Relaxed surfaces of Na3CuF6 (R-3)

Miller indices refer to the conventional cell with roughly a = 11.2 Å, c = 13.4 Å. A slab's termination, or an adsorbate's site, needn't be the most stable one. Unless it was free, the lattice is the bulk crystal's, which may come from another functional.

A (02-21) slab (12 Cu, 72 F and 36 Na atoms, net moment 12 μB), relaxed in r2SCAN+U with the first 44 atoms held:
120
Lattice="11.0624 0 0 -5.3431 9.6865 0 0 0 28.5575" pbc="T T F"
Na 0 3.266 11.989
Na 5.531 3.266 11.989
Na -2.672 8.109 11.989
Na 2.86 8.109 11.989
F 5.325 1.107 12.704
F 4.608 9.272 12.762
Na 2.948 1.477 12.9
F -1.969 3.949 12.852
F 3.291 6.098 12.916
F -3.203 6.313 13.117
Na 8.454 1.54 13.22
F 1.189 4.529 13.32
Na 0.319 6.689 13.316
F -3.824 9.469 13.34
F 3.74 3.543 13.379
Na 5.547 6.225 13.384
F -1.122 8.471 13.589
F 1.544 8.741 13.617
F -0.174 1.854 13.715
F 6.639 4.113 13.798
Cu 5.437 0.056 14.279
Cu 10.968 0.056 14.279
Cu 2.766 4.899 14.279
Cu 8.297 4.899 14.279
F -1.108 5.685 14.76
F 5.705 7.944 14.842
F 3.988 1.056 14.94
F 6.653 1.326 14.969
F 9.355 0.328 15.217
Na 5.213 3.109 15.241
Na -0.016 3.573 15.174
F 4.342 5.268 15.237
F 1.791 6.254 15.178
Na -2.923 8.258 15.337
F 8.735 3.485 15.44
F 2.24 3.699 15.641
F 7.5 5.849 15.705
Na 2.583 8.32 15.658
F 0.924 0.526 15.795
F 0.207 8.691 15.854
Na 2.672 1.688 16.568
Na 8.203 1.688 16.568
Na 0 6.532 16.568
Na 5.531 6.532 16.568
Na 2.981 4.798 7.712
F 5.289 7.293 7.944
Na -4.935 9.356 8.119
F 2.598 0.182 8.213
F 2.075 2.921 8.187
F -0.823 5.775 8.276
F 6.91 1.115 8.534
Na 6.233 3.368 8.649
F 8.773 3.017 8.678
Na -0.124 3.324 8.701
Na -2.301 7.612 8.745
F 9.418 0.32 8.836
F 1.806 6.219 8.808
F 7.14 5.568 8.929
Na 2.426 8.413 8.887
F 4.561 4.949 9.124
F 0.027 8.183 9.091
F 4.409 2.082 9.324
Cu 2.604 1.614 9.496
F 0.755 1.31 9.649
Cu 5.619 6.448 9.597
Cu 8.28 1.56 9.723
Cu 0.142 6.42 9.727
F -4.313 7.925 10.071
F 4.128 7.385 10.323
Na 5.397 0.358 10.364
F 0.315 4.665 10.377
F 7.113 2.763 10.64
F -1.486 6.676 10.681
F 7.644 0.123 10.792
F 3.111 0.318 10.818
Na 5.302 9.552 10.781
Na 8.19 4.861 10.899
Na 2.672 5.125 10.898
F 9.574 1.908 11.042
F 2.45 2.844 10.951
F 5.907 5.521 11.25
F 1.14 6.994 11.227
F -0.155 4.441 17.327
Na -2.403 4.803 17.333
F -2.284 9.348 17.541
F 4.233 3.487 17.589
F 3.705 7.164 17.61
F 2.377 9.466 17.62
F 6.915 3.644 17.912
Na -0.018 9.091 17.938
Na 0.141 0.268 17.951
F -1.719 6.861 18
F 6.714 7.75 17.98
F 9.675 2.163 18.052
F 1.238 2.272 18.205
F 5.604 1.411 18.387
F 1.189 7.212 18.397
Na 2.945 5.112 18.557
Cu -0.162 3.34 18.875
Cu -2.761 8.167 18.939
Cu 2.765 8.164 18.926
Cu 5.441 3.144 18.977
F 4.339 9.098 19.389
F -1.56 4.434 19.544
F 5.344 4.946 19.574
F 1.103 4.431 19.732
Na -0.289 6.329 19.811
F -3.73 9.498 19.815
Na 8.6 1.357 19.882
Na 5.459 7.214 19.882
F -1.156 8.563 19.894
F 3.201 6.824 20.14
F 4.066 2.558 20.167
Na 7.478 4.721 20.239
F -3.3 6.889 20.236
F 1.823 9.212 20.189
Na 1.958 1.977 20.281
F -0.288 2.229 20.389
F 6.717 2.661 20.393
Na 5.361 0.731 20.551

A (02-21) slab (20 Cu, 120 F and 60 Na atoms, net moment 20 μB), relaxed in r2SCAN+U with the first 44 atoms held:
200
Lattice="11.0624 0 0 -5.3431 9.6865 0 0 0 37.7158" pbc="T T F"
Na 2.672 1.688 16.568
Na 8.203 1.688 16.568
Na 0 6.532 16.568
Na 5.531 6.532 16.568
F 4.419 2.851 17.341
F -0.207 4.372 17.283
F 3.562 7.215 17.431
Na -2.583 4.743 17.479
F -2.24 9.364 17.495
F 2.328 9.579 17.696
Na 2.923 4.806 17.799
Na 0.13 0.268 17.895
F 7.05 3.049 17.919
F 6.72 7.795 17.899
F -1.791 6.809 17.958
Na 0.016 9.491 17.963
F 9.752 2.05 18.168
F 1.356 2.321 18.196
F 5.358 5.119 18.294
F 1.108 7.379 18.377
Cu -0.094 3.321 18.858
Cu 5.437 3.321 18.858
Cu -2.766 8.165 18.858
Cu 2.766 8.165 18.858
F 4.423 8.951 19.339
F 5.517 1.523 19.421
F -1.544 4.322 19.519
F 1.122 4.592 19.548
F 3.824 3.594 19.797
Na -0.319 6.375 19.82
Na 5.515 6.838 19.753
F -1.189 8.534 19.816
F -3.74 9.52 19.758
Na 7.951 1.837 19.917
F 3.203 6.751 20.019
Na 2.395 1.9 20.237
F -3.291 6.965 20.22
F 1.969 9.114 20.284
F 0.019 2.27 20.433
F 6.455 3.792 20.374
Na 5.343 0.111 21.147
Na 10.874 0.111 21.147
Na 2.672 4.954 21.147
Na 8.203 4.954 21.147
F 2.496 0.287 8.076
Na 3.291 4.838 8.179
Na -5.023 9.25 8.211
F 4.544 6.828 8.272
F 2.092 2.996 8.373
F -1.164 5.813 8.547
F 6.936 0.935 8.605
Na 6.249 3.036 8.604
Na -0.11 3.264 8.719
F 1.598 6.021 8.746
F 8.764 2.906 8.79
F 6.641 5.187 8.814
Na -2.118 7.987 8.891
F 9.425 0.185 8.969
Na 2.586 8.102 9.109
F 0.097 8.121 9.21
F 4.374 2.019 9.358
Cu 2.555 1.546 9.513
F 0.707 1.222 9.7
F -4.285 7.767 9.68
Cu 8.268 1.414 9.822
Cu 0.087 6.345 9.822
Cu 5.53 6.312 9.821
F 4.347 4.84 10.11
Na 5.45 0.318 10.471
F 0.13 4.562 10.476
Na 8.423 4.701 10.501
F 3.096 0.081 10.628
F 7.045 2.601 10.694
F 4.409 7.485 10.795
F -1.406 6.735 10.942
F 2.334 9.653 10.879
F 2.385 2.608 11.098
Na 5.237 9.566 11.133
F 9.525 1.869 11.152
F 1.272 6.817 11.211
Na 2.424 4.857 11.326
F 6.442 5.737 11.355
Na 5.311 3.4 11.82
Na -3.014 7.994 11.848
Na 0.125 3.016 12.045
Na 2.809 7.992 12.251
F 5.291 1.093 12.632
F -1.874 4.202 12.762
F -4.305 9.559 12.842
Na 2.953 1.269 12.931
F 3.405 6.047 13.04
Na -0.15 6.631 13.065
Na 8.341 1.899 13.201
F 4.111 9.434 13.211
F 1.189 4.56 13.328
F 3.673 3.51 13.389
Na 5.614 6.138 13.441
F -3.176 6.531 13.444
F 1.215 8.473 13.578
F -1.437 8.686 13.566
F 6.687 4.058 13.66
F -0.294 1.879 13.905
Cu 5.352 0.038 14.236
Cu 8.285 4.908 14.262
Cu 10.915 0.05 14.356
Cu 2.767 4.87 14.365
F 5.752 7.904 14.764
F 6.784 1.133 14.872
F -1.166 5.704 14.878
F 4.101 1.221 14.958
Na -0.032 3.65 15.19
Na 5.343 3.095 15.257
F 8.718 3.372 15.263
F 4.369 5.16 15.309
F 1.855 6.23 15.289
Na -2.875 8.054 15.403
F 1.282 0.374 15.511
Na 2.563 8.391 15.629
F 2.178 3.673 15.681
F 9.728 0.218 15.802
F 7.385 5.622 15.766
F 0.056 8.697 15.834
F 5.446 7.69 21.91
F 8.705 2.938 22.007
F -1.107 6.207 21.955
F 3.365 0.643 22.076
F 2.224 3.069 22.202
Na 2.681 8.038 22.178
F 6.566 1.42 22.405
Na -2.845 7.982 22.41
F 9.087 0.351 22.494
Na -0.106 3.143 22.548
Na 5.672 3.531 22.471
F 4.316 5.344 22.563
F 1.516 6.005 22.667
F 0.305 8.325 22.825
F 6.989 5.7 22.852
F 0.917 0.954 22.997
Cu 2.599 1.703 23.434
Cu 8.15 1.743 23.368
Cu 5.423 6.584 23.435
Cu -0.07 6.598 23.493
F 4.296 2.425 23.93
F -0.429 4.845 24.14
F 3.892 7.504 24.104
F 7.253 3.166 24.233
F 9.743 2.128 24.306
F -1.653 7.197 24.332
F 6.505 7.869 24.276
Na 5.318 0.265 24.357
Na 5.098 9.666 24.406
Na 2.742 5.288 24.586
F 2.96 0.331 24.675
F 7.589 0.49 24.66
Na -2.692 5.093 24.667
F 1.852 2.81 24.785
F 5.325 5.373 24.898
F 0.985 6.985 25.018
Na 5.587 3.244 25.645
Na -0.088 3.237 25.744
Na -3.162 8.274 25.902
Na 2.741 8.358 25.885
Na 3.004 1.746 26.444
F 5.223 1.221 26.488
F -3.283 6.131 26.614
F 9.587 0.371 26.722
F 3.135 6.298 26.795
F -1.87 3.88 26.876
Na 5.417 5.894 26.998
F 1.186 0.67 27.097
F 3.74 3.779 27.089
F 1.083 4.585 27.101
Na 0.131 6.761 27.06
F -1.451 8.686 27.255
F 5.762 7.987 27.376
F 1.197 8.744 27.411
F 6.62 3.964 27.557
Na 8.366 1.946 27.936
Cu 8.168 4.964 28.048
Cu 5.159 0.157 28.055
Cu 2.649 5.013 28.085
Cu 5.461 9.672 28.096
F -1.351 5.945 28.509
F 3.794 1.3 28.688
F -0.44 1.733 28.826
F 6.449 1.233 28.913
Na 5.071 3.168 28.939
Na -0.2 4.071 28.992
F 1.62 6.268 29.015
F 4.247 5.389 29.058
Na -2.39 7.853 29.136
F 7.187 6.084 29.212
F 4.06 8.979 29.189
F 2.116 3.678 29.327
Na 1.761 1.537 29.352
F 8.586 3.731 29.386
Na 1.928 8.429 29.467
F -4.345 9.156 29.502
Na 5.386 7.231 29.607
F -0.314 8.764 29.599

A (10-11) slab (8 Cu, 48 F and 24 Na atoms, net moment 8 μB), relaxed in r2SCAN+U with the first 34 atoms held:
80
Lattice="7.8885 0 0 -0.1319 7.8874 0 0 0 29.5744" pbc="T T F"
F 5.469 4.246 11.611
Cu 3.68 3.743 11.934
Na 7.625 3.743 11.934
Na 3.615 7.686 11.934
Cu 7.559 7.686 11.934
F 1.892 3.239 12.258
F 1.617 0.047 12.365
F 3.319 5.525 12.432
F 7.633 5.908 12.568
F 7.291 0.35 13.705
F 4.154 3.389 13.726
Na 5.443 5.535 13.758
Na 1.336 1.782 13.893
Na 1.65 6.054 13.861
F 7.341 3.276 14.052
F 4.211 7.704 14.11
Na 5.601 1.744 14.278
F 1.914 0.102 15.296
F 0.228 5.452 15.517
F 3.153 5.798 15.622
F 1.45 3.042 15.823
Na 3.615 3.675 15.878
Cu 7.559 3.675 15.878
F 5.779 4.309 15.933
Cu 3.549 7.619 15.878
Na 7.493 7.619 15.878
F 4.076 1.553 16.133
F 7.001 1.899 16.238
F 5.316 7.249 16.459
Na 1.628 5.607 17.477
F 2.886 7.534 17.645
F 7.777 4.075 17.703
Na 5.579 1.297 17.894
Na 5.893 5.569 17.863
F 2.027 0.26 7.501
F 0.156 5.516 7.62
F 3.333 5.984 7.774
Na 3.72 3.811 7.886
Na 7.627 7.716 7.91
F 1.551 3.324 7.96
Cu 7.664 3.78 8.117
F 5.863 4.196 8.167
Cu 3.559 7.766 8.157
F 7.255 1.984 8.284
F 4.02 1.687 8.397
F 5.381 7.474 8.506
Na 1.715 5.684 9.46
Na 5.746 1.531 9.944
F -0.001 4.215 9.876
Na 5.916 5.735 9.925
F 2.924 7.586 9.863
Na 1.97 1.983 10.027
F 3.215 4.112 10.134
F 0.047 7.107 10.153
F 7.624 1.578 11.283
F 4.048 1.961 11.421
F 5.741 7.452 11.484
Na 1.536 1.839 17.948
F 3.131 3.481 17.959
F -0.021 7.046 18.077
F 7.419 1.425 19.275
F 5.626 7.232 19.411
F 5.206 4.301 19.515
F 2.769 5.439 19.565
F 4.143 1.904 19.843
Cu 3.436 3.683 19.793
Na 3.447 7.601 19.771
Na 7.345 3.632 19.878
Cu 7.437 7.511 19.874
F 1.681 3.033 20.09
F 1.324 7.872 20.402
F 7.629 5.747 20.507
Na 5.414 5.593 21.472
F 7.056 0.082 21.63
Na 0.696 1.763 21.638
F 3.614 4.032 21.637
Na 2.02 5.914 21.571
Na 5.26 1.438 21.76
F 6.832 3.029 21.912
F 3.875 7.223 21.89

A (0001) slab (12 Cu, 72 F and 36 Na atoms, net moment 12 μB), relaxed in r2SCAN+U with the first 44 atoms held:
120
Lattice="11.2489 0 0 5.6245 9.7418 0 0 0 28.2529" pbc="T T F"
Na 2.812 1.624 11.888
Na 8.437 1.624 11.888
Na 5.624 6.495 11.888
Na 11.249 6.495 11.888
F 6.744 0.502 12.7
F 2.688 3.65 12.7
F 7.442 5.589 12.7
Na 5.624 3.247 12.755
Na 11.546 3.371 12.813
Na 8.395 7.799 12.813
Na 13.805 8.314 12.813
F 9.741 0.195 13.011
F 0.923 1.208 13.011
F 9.956 4.973 12.996
F 13.213 6.136 12.996
F 6.21 8.339 13.011
F 10.577 8.375 12.996
F 4.325 1.227 13.514
F 8.024 3.132 13.514
F 4.525 5.383 13.514
Cu 0 0 14.126
Cu 5.624 0 14.126
Cu 2.812 4.871 14.126
Cu 8.437 4.871 14.126
F 12.348 4.359 14.739
F 8.85 6.61 14.739
F 12.549 8.514 14.739
F 10.664 1.403 15.242
F 15.951 8.533 15.242
F 7.132 9.547 15.242
F 6.296 1.367 15.257
F 3.66 3.606 15.257
F 6.917 4.769 15.257
Na 3.068 1.428 15.439
Na 8.478 1.943 15.439
Na 5.327 6.371 15.439
Na 11.249 6.495 15.498
F 9.432 4.153 15.553
F 14.186 6.092 15.553
F 10.129 9.239 15.553
Na 5.624 3.247 16.365
Na 11.249 3.247 16.365
Na 8.437 8.118 16.365
Na 14.061 8.118 16.365
F 7.512 7.5 8.018
Na 6.031 9.512 8.036
Na 5.101 0.276 8.056
F 6.115 2.27 8.099
F 12.268 3.804 8.21
F 15.364 8.356 8.224
F 2.687 0.215 8.379
F 12.8 9.337 8.54
Na 2.74 2.437 8.622
Na 11.239 6.018 8.572
Na 8.284 1.641 8.739
F 10.613 1.678 8.662
F 4.138 4.15 8.663
Na 5.413 6.525 8.658
F 13.371 6.61 8.762
F 9.759 4.25 8.95
F 6.715 4.787 9.05
F 10.14 8.105 9.002
Cu 5.609 3.379 9.539
Cu 13.974 8.207 9.506
Cu 8.31 8.346 9.492
Cu 11.172 3.226 9.598
F 6.5 8.555 10.031
F 4.517 1.908 10.144
F 1.344 2.206 10.341
F 8.93 0.057 10.372
F 7.072 2.692 10.569
F 11.763 4.759 10.605
Na 14.07 5.137 10.581
F 8.522 6.854 10.613
F 15.162 7.154 10.595
Na 8.364 4.661 10.675
F 12.629 7.983 10.861
F 5.064 4.438 11.017
F 8.831 9.353 11.025
Na 11.057 9.585 10.97
Na 11.08 0.424 11.096
F 10.127 2.701 11.096
F 1.802 2.377 17.223
Na 2.928 4.415 17.203
Na 7.915 4.903 17.252
F 6.865 6.902 17.306
Na 0.054 0.053 17.385
F 8.153 0.256 17.421
F 4.374 1.899 17.496
F 7.415 2.784 17.518
F 5.008 5.098 17.474
F 11.192 7.643 17.518
Na 5.774 0.121 17.666
F 10.051 2.101 17.814
F 12.359 5.316 17.874
F 15.696 7.768 17.893
F 8.15 9.679 17.888
F 9.763 5.491 18.056
Cu 2.859 1.648 18.631
Cu 8.416 1.65 18.691
Cu 5.607 6.479 18.68
Cu 11.17 6.368 18.908
F 3.223 3.382 19.302
F 6.747 5.14 19.38
F 6.804 1.165 19.475
Na 5.556 3.033 19.475
F 1.393 1.348 19.741
F 9.497 0.596 19.801
F 12.64 7.165 19.774
F 6.299 7.8 19.791
Na 14.582 8.243 19.792
F 4.003 0.9 19.884
Na 10.871 2.613 19.864
F 8.673 3.072 19.906
F 4.229 6.109 19.918
F 9.85 7.246 19.948
Na 8.259 8.832 19.977
Na 13.482 5.142 20.119
F 11.199 4.915 20.214
Na 8.838 5.239 20.161

A (0001) slab (20 Cu, 120 F and 60 Na atoms, net moment 20 μB), relaxed in r2SCAN+U with the first 44 atoms held:
200
Lattice="11.2489 0 0 5.6245 9.7418 0 0 0 37.2082" pbc="T T F"
Na 5.624 3.247 16.365
Na 11.249 3.247 16.365
Na 8.437 8.118 16.365
Na 14.061 8.118 16.365
Na 0 0 17.232
F 8.312 0.403 17.178
F 1.817 2.342 17.178
F 6.744 6.997 17.178
Na 5.922 0.124 17.291
Na 2.771 4.552 17.291
Na 8.181 5.066 17.291
F 4.332 1.725 17.474
F 7.589 2.889 17.474
F 4.953 5.128 17.474
F 11.834 5.091 17.488
F 9.741 6.689 17.488
F 12.171 7.703 17.488
F 10.149 2.136 17.992
F 15.574 7.722 17.992
F 8.024 9.626 17.992
Cu 2.812 1.624 18.604
Cu 8.437 1.624 18.604
Cu 5.624 6.495 18.604
Cu 11.249 6.495 18.604
F 6.724 1.112 19.216
F 3.225 3.363 19.216
F 6.924 5.267 19.216
F 9.285 0.358 19.734
F 1.293 1.522 19.734
F 10.326 5.286 19.72
F 12.757 6.3 19.72
F 6.296 7.861 19.734
F 10.664 7.898 19.72
Na 10.952 3.124 19.917
Na 14.317 7.923 19.917
Na 8.478 8.437 19.917
F 3.807 0.905 20.03
F 8.561 2.845 20.03
Na 5.624 3.247 19.976
F 4.505 5.992 20.03
Na 0 0 20.843
Na 5.624 0 20.843
Na 2.812 4.871 20.843
Na 8.437 4.871 20.843
Na 5.294 0.381 8.041
F 6.308 2.488 8.095
F 12.079 3.762 8.138
F 7.771 7.317 8.122
Na 6.138 9.098 8.13
F 15.411 8.221 8.259
F 2.593 0.102 8.458
Na 2.553 2.311 8.466
Na 4.593 6.03 8.495
F 13.42 6.553 8.547
F 12.93 9.335 8.47
Na 11.234 6.075 8.594
Na 8.417 1.652 8.82
F 4.029 3.903 8.76
F 10.914 1.402 8.882
F 9.527 3.727 8.969
F 10.261 8.202 8.955
Cu 13.954 8.101 9.465
Cu 11.165 3.134 9.641
F 6.278 4.971 9.621
Cu 8.46 8.263 9.559
Cu 5.555 3.22 9.675
F 4.67 1.547 9.851
F 6.656 8.307 10.231
F 1.559 2.548 10.387
F 11.496 4.83 10.456
F 14.536 9.617 10.454
F 7.118 2.621 10.582
Na 8.325 4.642 10.642
F 15.015 6.909 10.554
F 8.929 6.787 10.674
F 12.555 7.819 10.729
Na 13.859 4.843 10.833
Na 11.128 0.335 11.013
Na 11.115 9.483 10.972
F 8.899 9.33 11.07
F 10.274 2.514 11.208
F 4.707 3.722 11.279
Na 5.679 6.435 11.586
Na 3.097 1.706 11.743
Na 11.075 6.445 11.896
Na 8.458 1.555 11.999
F 7.37 5.425 12.627
F 6.814 0.347 12.697
Na 13.845 8.186 12.673
F 2.46 3.59 12.791
Na 8.337 7.87 12.753
F 1.094 0.921 12.869
F 9.822 0.038 12.964
F 9.945 4.882 13.016
F 13.09 6.096 12.97
F 10.571 8.311 13.043
Na 11.46 3.13 13.077
Na 5.662 3.432 13.281
F 6.162 8.03 13.317
F 4.422 5.483 13.383
F 4.431 1.241 13.466
F 8.026 3.053 13.552
Cu 8.406 4.828 14.087
Cu 14.02 4.895 14.097
Cu 5.682 9.684 14.108
Cu 11.283 9.699 14.123
F 8.756 6.59 14.669
F 12.358 4.397 14.848
F 12.553 8.461 14.753
F 10.757 1.592 14.912
F 6.335 1.355 15.231
F 3.746 3.627 15.155
F 6.825 4.719 15.156
Na 5.393 6.516 15.252
F 7.135 9.602 15.298
Na 3.095 1.455 15.389
F 15.932 8.727 15.382
Na 8.53 1.915 15.462
F 14.245 6.121 15.509
Na 11.264 6.489 15.469
F 10.129 9.263 15.544
F 9.389 4.163 15.561
F 12.439 3.62 21.647
F 8.203 6.931 21.638
Na 11.255 6.496 21.664
F 13.109 8.891 21.654
Na 8.392 1.304 21.809
Na 2.738 1.847 21.894
F 6.24 1.92 21.855
F 4.331 3.698 21.865
Na 5.883 6.523 21.858
F 10.55 1.831 22.019
F 15.611 8.202 22.004
F 7.532 9.435 22.056
F 6.843 4.467 22.404
F 10.046 4.514 22.407
F 13.591 6.388 22.412
F 10.106 8.609 22.459
Cu 5.63 3.18 23.124
Cu 11.273 3.243 23.087
Cu 8.399 8.108 23.094
Cu 14.044 8.081 23.074
F 4.363 1.922 23.748
F 1.255 1.957 23.736
F 8.906 0.037 23.775
F 6.681 7.636 23.784
Na 11.272 0.048 24.015
F 12.086 4.569 24.122
F 9.218 6.737 24.11
F 12.463 8.027 24.123
Na 8.416 4.553 24.239
F 6.944 2.623 24.357
F 5.06 4.444 24.387
Na 5.354 0.008 24.466
F 10.049 2.904 24.468
F 14.94 7.236 24.489
Na 2.936 5.076 24.617
F 8.615 9.269 24.564
Na 11.22 6.355 25.012
Na 2.731 1.607 25.302
Na 8.694 1.466 25.465
Na 5.532 6.806 25.635
F 7.366 5.59 26.146
Na 8.613 7.583 26.117
Na 13.455 8.053 26.162
F 6.982 0.348 26.326
F 10.991 1.007 26.271
Na 5.846 3.394 26.413
F 10.744 8.247 26.42
F 10.001 5.224 26.48
F 12.933 5.948 26.506
F 4.532 1.238 26.585
F 2.402 3.339 26.655
F 8.224 3.179 26.772
F 4.308 5.281 26.808
F 6.752 8.485 26.838
Na 11.2 3.246 27.013
F 15.397 8.471 26.966
Cu 8.459 4.891 27.544
Cu 11.224 9.737 27.571
Cu 16.719 9.554 27.73
Cu 13.938 4.88 27.756
Na 11.154 6.421 28.235
F 8.745 6.613 28.274
F 12.315 8.473 28.448
F 1.268 0.772 28.508
Na 3.283 1.819 28.468
F 6.134 1.426 28.639
F 6.934 4.507 28.572
F 12.328 4.502 28.593
F 9.723 0.748 28.652
F 9.739 9.429 28.686
F 9.57 4.079 28.794
Na 8.127 2.34 28.879
F 3.778 3.889 28.917
Na 5.183 5.812 28.879
F 14.249 6.361 28.871
Na 7.794 8.464 28.989
Na 14.429 8.495 29.098
F 5.537 8.224 29.161

A (10-11) slab (8 Cu, 48 F and 24 Na atoms, net moment 8 μB), relaxed in r2SCAN+U with the first 34 atoms held:
80
Lattice="7.8885 0 0 -0.1319 7.8874 0 0 0 29.4564" pbc="T T F"
Na 1.786 1.816 11.703
F 3.075 3.962 11.735
F -0.062 7.001 11.756
F 7.485 1.443 12.892
F 3.91 1.826 13.029
F 5.612 7.304 13.096
F 5.337 4.112 13.203
Cu 3.549 3.608 13.526
Na 7.493 3.608 13.526
Na 3.483 7.552 13.526
Cu 7.427 7.552 13.526
F 1.76 3.105 13.849
F 3.187 5.391 14.024
F 1.353 7.801 13.957
F 7.501 5.774 14.16
F 7.159 0.216 15.296
F 4.022 3.255 15.317
Na 5.311 5.401 15.349
Na 1.204 1.648 15.484
Na 1.519 5.92 15.453
F 7.209 3.142 15.644
F 4.08 7.57 15.702
Na 5.47 1.61 15.87
F 1.65 7.856 16.888
F 0.096 5.318 17.109
F 3.021 5.663 17.213
F 1.318 2.908 17.414
Na 3.483 3.541 17.469
Cu 7.427 3.541 17.469
F 5.647 4.175 17.524
Cu 3.417 7.485 17.469
Na 7.361 7.485 17.469
F 3.945 1.419 17.725
F 6.869 1.765 17.83
F 4.119 3.59 7.438
F 7.641 7.875 7.376
Na 1.11 1.79 7.705
F 7.327 3.336 7.744
Na 1.398 6.379 7.682
F 4.115 7.704 7.774
Na 5.475 1.874 7.862
Na 5.133 5.507 7.938
F 1.92 0.223 9.109
F 0.142 5.465 9.247
F 3.071 5.823 9.248
F 1.417 3.071 9.529
Na 3.554 3.64 9.544
Cu 7.521 3.672 9.59
Cu 3.547 7.632 9.578
Na 7.443 7.637 9.576
F 5.733 4.245 9.755
F 4.138 1.539 9.857
F 6.998 1.88 9.89
F 5.309 7.137 10.067
Na 1.62 5.597 11.188
F 7.78 4.051 11.421
F 2.94 7.493 11.363
Na 5.591 1.336 11.599
Na 5.9 5.567 11.598
F 5.161 7.096 18.1
Na 1.489 5.464 19.033
F 2.727 7.391 19.233
F 7.667 3.941 19.299
Na 1.662 1.555 19.389
F 2.803 3.691 19.522
F 7.725 6.914 19.541
Na 5.444 1.368 19.558
Na 5.678 5.413 19.731
F 5.32 3.31 20.753
F 7.716 1.326 20.855
F 3.386 1.646 21.023
F 5.553 7.597 21.041
Cu 3.507 3.491 21.197
Cu 7.391 7.394 21.278
F 3.84 5.284 21.365
Na 7.593 3.492 21.511
Na 3.319 7.382 21.491
F 7.055 5.643 21.748
F 1.894 3.579 22.038
F 1.175 7.343 21.967
